Relaxed surfaces of HSrI (P4/nmm)

Miller indices refer to the conventional cell with roughly a = 4.3 Å, c = 8.7 Å. A slab's termination, or an adsorbate's site, needn't be the most stable one. Unless it was free, the lattice is the bulk crystal's, which may come from another functional.

A (001) slab (4 H, 4 I and 4 Sr atoms), relaxed in r2SCAN:
12
Lattice="4.2908 0 0 0 4.2908 0 0 0 30.0414" pbc="T T F"
I 3.218 3.218 7.709
Sr 1.073 1.073 9.27
H 3.218 1.073 10.586
H 1.073 3.218 10.586
Sr 3.218 3.218 11.905
I 1.073 1.073 13.444
I 3.218 3.218 16.597
Sr 1.073 1.073 18.137
H 3.218 1.073 19.455
H 1.073 3.218 19.455
Sr 3.218 3.218 20.771
I 1.073 1.073 22.333
